Relaxed crystal structures

MgSb2Te2Se2 (R-3m), relaxed in r2SCAN+rVV10:
{"group": "R-3m", "cell": {"a": 4.124, "c": 40.286}, "sites": [["Mg", "3a", 0, 0, 0], ["Sb", "6c", 0, 0, 0.4164], ["Te", "6c", 0, 0, 0.1265], ["Se", "6c", 0, 0, 0.2974]]}

Pb4MgSe5 (I4/m), relaxed in r2SCAN+rVV10:
{"group": "I4/m", "cell": {"a": 9.503, "c": 6.076}, "sites": [["Mg", "2a", 0, 0, 0], ["Pb", "8h", 0.2015, 0.4007, 0], ["Se", "2b", 0, 0, 0.5], ["Se", "8h", 0.2737, 0.096, 0]]}

Pb4MgSe5 (I4), relaxed in r2SCAN+rVV10:
{"group": "I4", "cell": {"a": 9.498, "c": 6.103}, "sites": [["Mg", "2a", 0, 0, 0.035], ["Pb", "8c", 0.2011, 0.4007, 0.0013], ["Se", "2a", 0, 0, 0.482], ["Se", "8c", 0.2736, 0.096, 0.9966]]}

Pb4MgTeSe4 (I4/m), relaxed in r2SCAN+rVV10:
{"group": "I4/m", "cell": {"a": 9.657, "c": 6.11}, "sites": [["Mg", "2a", 0, 0, 0], ["Pb", "8h", 0.1917, 0.394, 0], ["Te", "2b", 0, 0, 0.5], ["Se", "8h", 0.273, 0.1002, 0]]}

MgGe4Se5 (R3m), relaxed in r2SCAN+rVV10:
{"group": "R3m", "cell": {"a": 3.951, "c": 48.329}, "sites": [["Mg", "3a", 0, 0, 0], ["Ge", "3a", 0, 0, 0.4001], ["Ge", "3a", 0, 0, 0.8001], ["Ge", "3a", 0, 0, 0.2003], ["Ge", "3a", 0, 0, 0.6006], ["Se", "3a", 0, 0, 0.7002], ["Se", "3a", 0, 0, 0.1011], ["Se", "3a", 0, 0, 0.5015], ["Se", "3a", 0, 0, 0.9019], ["Se", "3a", 0, 0, 0.3034]]}

MgSn4Se5 (I4/m), relaxed in r2SCAN+rVV10:
{"group": "I4/m", "cell": {"a": 9.35, "c": 5.948}, "sites": [["Mg", "2a", 0, 0, 0], ["Sn", "8h", 0.2037, 0.3941, 0], ["Se", "2b", 0, 0, 0.5], ["Se", "8h", 0.0976, 0.7225, 0]]}

MgAs2Te2Se2 (R-3m), relaxed in r2SCAN+rVV10:
{"group": "R-3m", "cell": {"a": 3.946, "c": 39.249}, "sites": [["Mg", "3a", 0, 0, 0], ["As", "6c", 0, 0, 0.4165], ["Te", "6c", 0, 0, 0.1238], ["Se", "6c", 0, 0, 0.2947]]}

Mg2As2Te2Se3 (P-3m1), relaxed in r2SCAN+rVV10:
{"group": "P-3m1", "cell": {"a": 3.924, "c": 16.279}, "sites": [["Mg", "2d", "1/3", "2/3", 0.0959], ["As", "2c", 0, 0, 0.297], ["Te", "2d", "1/3", "2/3", 0.3954], ["Se", "1a", 0, 0, 0], ["Se", "2d", "1/3", "2/3", 0.8107]]}

Mg3As2Te2Se4 (R-3m), relaxed in r2SCAN+rVV10:
{"group": "R-3m", "cell": {"a": 3.91, "c": 58.345}, "sites": [["Mg", "3a", 0, 0, 0], ["Mg", "6c", 0, 0, 0.7202], ["As", "6c", 0, 0, 0.4432], ["Te", "6c", 0, 0, 0.804], ["Se", "6c", 0, 0, 0.3601], ["Se", "6c", 0, 0, 0.0797]]}
